Relaxed surfaces of CaNb3O6 (Immm)

Miller indices refer to the conventional cell with roughly a = 6.7 Å, b = 7.1 Å, c = 10.3 Å. A slab's termination, or an adsorbate's site, needn't be the most stable one. Unless it was free, the lattice is the bulk crystal's, which may come from another functional.

A (101) slab with N added as an adsorbate (8 Ca, 1 N, 24 Nb and 48 O atoms), relaxed in RPBE with the first 52 atoms held:
81
Lattice="7.1836 0 0 0.0356 12.4226 0 0 0 25.32" pbc="T T F"
O 6.149 1.097 6.405
O 4.038 4.767 6.405
O 2.575 7.309 6.405
O 0.464 10.978 6.405
O 1.92 1.106 6.602
O 5.53 7.317 6.602
Ca 4.01 2.309 6.994
Ca 0.436 8.52 6.994
Nb 0.333 2.007 7.462
Nb 5.511 5.493 7.462
Nb 2.473 5.558 7.473
Nb 3.943 8.218 7.462
Nb 1.937 11.704 7.462
Nb 6.083 11.77 7.473
O 6.091 3.507 7.708
O 1.882 3.583 7.72
O 0.469 6.039 7.721
O 2.517 9.718 7.708
O 5.491 9.795 7.72
O 4.078 12.25 7.721
O 3.645 2.099 9.386
O 0.071 8.31 9.386
O 0.672 2.022 9.463
O 5.694 5.779 9.462
O 4.282 8.233 9.463
O 2.12 11.99 9.462
Nb 0.066 0.039 9.677
Nb 3.675 6.25 9.677
Nb 4.161 0.121 9.768
Nb 2.195 3.538 9.768
Nb 0.587 6.333 9.768
Nb 5.805 9.749 9.768
Ca 5.639 3.246 10.031
Ca 2.065 9.458 10.031
O 0.531 4.441 10.484
O 4.141 10.652 10.484
O 5.76 0.818 10.829
O 3.601 4.571 10.829
O 2.186 7.029 10.829
O 7.21 10.782 10.829
O 3.571 0.42 11.991
O 2.156 2.878 11.991
O 7.181 6.631 11.991
O 5.766 9.09 11.991
O 5.225 3.008 12.336
O 1.651 9.219 12.336
Ca 0.118 4.203 12.789
Ca 3.727 10.414 12.789
Nb 5.17 1.117 13.052
Nb 3.561 3.911 13.052
Nb 1.596 7.328 13.052
Nb 7.171 10.123 13.052
Nb 2.087 1.172 13.181
Nb 5.654 7.425 13.169
O 0.112 1.68 13.441
O 2.107 5.346 13.431
O 5.103 5.465 13.446
O 5.789 11.604 13.363
O 3.708 7.995 13.617
O 1.646 11.615 13.643
O 3.709 10.393 14.903
O 5.308 1.366 15.102
O 3.891 3.874 15.071
O 1.659 7.579 15.063
O 0.185 10.069 15.068
O 6.832 3.921 15.2
Nb 0.272 1.947 15.434
Nb 3.295 1.884 15.362
Nb 6.856 8.083 15.374
Nb 5.371 5.471 15.452
Nb 3.564 8.553 15.745
Nb 2.036 11.252 15.741
Ca 1.765 5.174 15.829
Ca 5.529 11.441 15.89
O 0.379 0.16 16.247
O 3.874 6.404 16.237
O 1.772 2.712 16.422
O 6.79 6.354 16.441
O 3.245 0.125 16.485
O 5.303 8.916 16.513
N 2.343 9.639 16.784

A (101) slab with N added as an adsorbate (8 Ca, 1 N, 24 Nb and 48 O atoms), relaxed in RPBE with the first 52 atoms held:
81
Lattice="7.1836 0 0 0.0356 12.4226 0 0 0 25.32" pbc="T T F"
O 6.149 1.097 6.405
O 4.038 4.767 6.405
O 2.575 7.309 6.405
O 0.464 10.978 6.405
O 1.92 1.106 6.602
O 5.53 7.317 6.602
Ca 4.01 2.309 6.994
Ca 0.436 8.52 6.994
Nb 0.333 2.007 7.462
Nb 5.511 5.493 7.462
Nb 2.473 5.558 7.473
Nb 3.943 8.218 7.462
Nb 1.937 11.704 7.462
Nb 6.083 11.77 7.473
O 6.091 3.507 7.708
O 1.882 3.583 7.72
O 0.469 6.039 7.721
O 2.517 9.718 7.708
O 5.491 9.795 7.72
O 4.078 12.25 7.721
O 3.645 2.099 9.386
O 0.071 8.31 9.386
O 0.672 2.022 9.463
O 5.694 5.779 9.462
O 4.282 8.233 9.463
O 2.12 11.99 9.462
Nb 0.066 0.039 9.677
Nb 3.675 6.25 9.677
Nb 4.161 0.121 9.768
Nb 2.195 3.538 9.768
Nb 0.587 6.333 9.768
Nb 5.805 9.749 9.768
Ca 5.639 3.246 10.031
Ca 2.065 9.458 10.031
O 0.531 4.441 10.484
O 4.141 10.652 10.484
O 5.76 0.818 10.829
O 3.601 4.571 10.829
O 2.186 7.029 10.829
O 7.21 10.782 10.829
O 3.571 0.42 11.991
O 2.156 2.878 11.991
O 7.181 6.631 11.991
O 5.766 9.09 11.991
O 5.225 3.008 12.336
O 1.651 9.219 12.336
Ca 0.118 4.203 12.789
Ca 3.727 10.414 12.789
Nb 5.17 1.117 13.052
Nb 3.561 3.911 13.052
Nb 1.596 7.328 13.052
Nb 7.171 10.123 13.052
Nb 2.034 1.12 13.106
Nb 5.695 7.415 13.138
O 1.441 11.695 13.219
O 0.091 1.708 13.417
O 2.105 5.364 13.441
O 5.139 5.44 13.404
O 3.698 7.874 13.386
O 5.709 11.547 13.427
O 5.3 1.46 15.021
O 0.294 10.054 15.036
O 3.923 3.869 15.091
O 1.719 7.61 15.085
O 3.345 10.085 15.091
O 6.858 3.942 15.177
Nb 0.252 1.933 15.409
Nb 3.278 1.867 15.371
Nb 5.43 5.424 15.388
Nb 6.907 8.088 15.383
Nb 3.861 8.186 15.39
Ca 1.773 5.13 15.854
Ca 5.363 11.373 15.918
Nb 1.844 11.208 16.129
O 3.86 6.333 16.233
O 0.174 0.235 16.273
O 3.35 0.161 16.382
O 1.756 2.672 16.417
O 6.801 6.337 16.429
O 5.366 8.874 16.421
N 1.772 10.299 17.573

A (101) slab with N added as an adsorbate (8 Ca, 1 N, 24 Nb and 48 O atoms), relaxed in RPBE with the first 52 atoms held:
81
Lattice="7.1836 0 0 0.0356 12.4226 0 0 0 25.32" pbc="T T F"
O 6.149 1.097 6.405
O 4.038 4.767 6.405
O 2.575 7.309 6.405
O 0.464 10.978 6.405
O 1.92 1.106 6.602
O 5.53 7.317 6.602
Ca 4.01 2.309 6.994
Ca 0.436 8.52 6.994
Nb 0.333 2.007 7.462
Nb 5.511 5.493 7.462
Nb 2.473 5.558 7.473
Nb 3.943 8.218 7.462
Nb 1.937 11.704 7.462
Nb 6.083 11.77 7.473
O 6.091 3.507 7.708
O 1.882 3.583 7.72
O 0.469 6.039 7.721
O 2.517 9.718 7.708
O 5.491 9.795 7.72
O 4.078 12.25 7.721
O 3.645 2.099 9.386
O 0.071 8.31 9.386
O 0.672 2.022 9.463
O 5.694 5.779 9.462
O 4.282 8.233 9.463
O 2.12 11.99 9.462
Nb 0.066 0.039 9.677
Nb 3.675 6.25 9.677
Nb 4.161 0.121 9.768
Nb 2.195 3.538 9.768
Nb 0.587 6.333 9.768
Nb 5.805 9.749 9.768
Ca 5.639 3.246 10.031
Ca 2.065 9.458 10.031
O 0.531 4.441 10.484
O 4.141 10.652 10.484
O 5.76 0.818 10.829
O 3.601 4.571 10.829
O 2.186 7.029 10.829
O 7.21 10.782 10.829
O 3.571 0.42 11.991
O 2.156 2.878 11.991
O 7.181 6.631 11.991
O 5.766 9.09 11.991
O 5.225 3.008 12.336
O 1.651 9.219 12.336
Ca 0.118 4.203 12.789
Ca 3.727 10.414 12.789
Nb 5.17 1.117 13.052
Nb 3.561 3.911 13.052
Nb 1.596 7.328 13.052
Nb 7.171 10.123 13.052
Nb 2.086 1.211 13.138
Nb 5.591 7.409 13.111
O 3.7 7.798 13.229
O 0.079 1.705 13.38
O 2.11 5.318 13.431
O 5.112 5.429 13.426
O 5.72 11.585 13.427
O 1.533 11.676 13.394
O 0.351 10.088 15.032
O 5.287 1.43 15.087
O 3.886 3.842 15.05
O 1.717 7.641 15.053
O 3.282 10.265 15.084
O 6.827 3.935 15.178
Nb 3.277 1.884 15.36
Nb 0.234 1.972 15.377
Nb 5.41 5.466 15.417
Nb 6.88 8.116 15.387
Nb 1.874 11.637 15.385
Ca 1.773 5.197 15.861
Ca 5.371 11.321 15.911
Nb 3.469 8.397 16.135
O 0.234 0.163 16.218
O 3.895 6.24 16.281
O 3.189 0.178 16.426
O 1.727 2.708 16.399
O 6.789 6.39 16.42
O 5.432 9.037 16.398
N 2.639 8.828 17.566

A (101) slab (8 Ca, 24 Nb and 48 O atoms), relaxed in RPBE with the first 52 atoms held:
80
Lattice="7.1836 0 0 0.0356 12.4226 0 0 0 25.32" pbc="T T F"
O 6.149 1.097 6.405
O 4.038 4.767 6.405
O 2.575 7.309 6.405
O 0.464 10.978 6.405
O 1.92 1.106 6.602
O 5.53 7.317 6.602
Ca 4.01 2.309 6.994
Ca 0.436 8.52 6.994
Nb 0.333 2.007 7.462
Nb 5.511 5.493 7.462
Nb 2.473 5.558 7.473
Nb 3.943 8.218 7.462
Nb 1.937 11.704 7.462
Nb 6.083 11.77 7.473
O 6.091 3.507 7.708
O 1.882 3.583 7.72
O 0.469 6.039 7.721
O 2.517 9.718 7.708
O 5.491 9.795 7.72
O 4.078 12.25 7.721
O 3.645 2.099 9.386
O 0.071 8.31 9.386
O 0.672 2.022 9.463
O 5.694 5.779 9.462
O 4.282 8.233 9.463
O 2.12 11.99 9.462
Nb 0.066 0.039 9.677
Nb 3.675 6.25 9.677
Nb 4.161 0.121 9.768
Nb 2.195 3.538 9.768
Nb 0.587 6.333 9.768
Nb 5.805 9.749 9.768
Ca 5.639 3.246 10.031
Ca 2.065 9.458 10.031
O 0.531 4.441 10.484
O 4.141 10.652 10.484
O 5.76 0.818 10.829
O 3.601 4.571 10.829
O 2.186 7.029 10.829
O 7.21 10.782 10.829
O 3.571 0.42 11.991
O 2.156 2.878 11.991
O 7.181 6.631 11.991
O 5.766 9.09 11.991
O 5.225 3.008 12.336
O 1.651 9.219 12.336
Ca 0.118 4.203 12.789
Ca 3.727 10.414 12.789
Nb 5.17 1.117 13.052
Nb 3.561 3.911 13.052
Nb 1.596 7.328 13.052
Nb 7.171 10.123 13.052
Nb 2.081 1.198 13.142
Nb 5.69 7.41 13.141
O 0.063 1.672 13.359
O 2.112 5.351 13.434
O 5.087 5.428 13.358
O 3.673 7.883 13.357
O 1.51 11.639 13.357
O 5.721 11.562 13.434
O 5.286 1.41 15.099
O 3.87 3.868 15.1
O 6.843 3.942 15.113
O 1.712 7.619 15.099
O 0.298 10.076 15.098
O 3.272 10.151 15.111
Nb 3.281 1.891 15.345
Nb 6.891 8.101 15.346
Nb 0.243 1.955 15.359
Nb 5.419 5.442 15.36
Nb 3.853 8.165 15.359
Nb 1.848 11.652 15.359
Ca 1.743 5.139 15.827
Ca 5.354 11.351 15.826
O 0.223 0.131 16.218
O 3.834 6.343 16.225
O 3.181 0.139 16.415
O 1.715 2.683 16.415
O 6.788 6.35 16.416
O 5.325 8.893 16.415
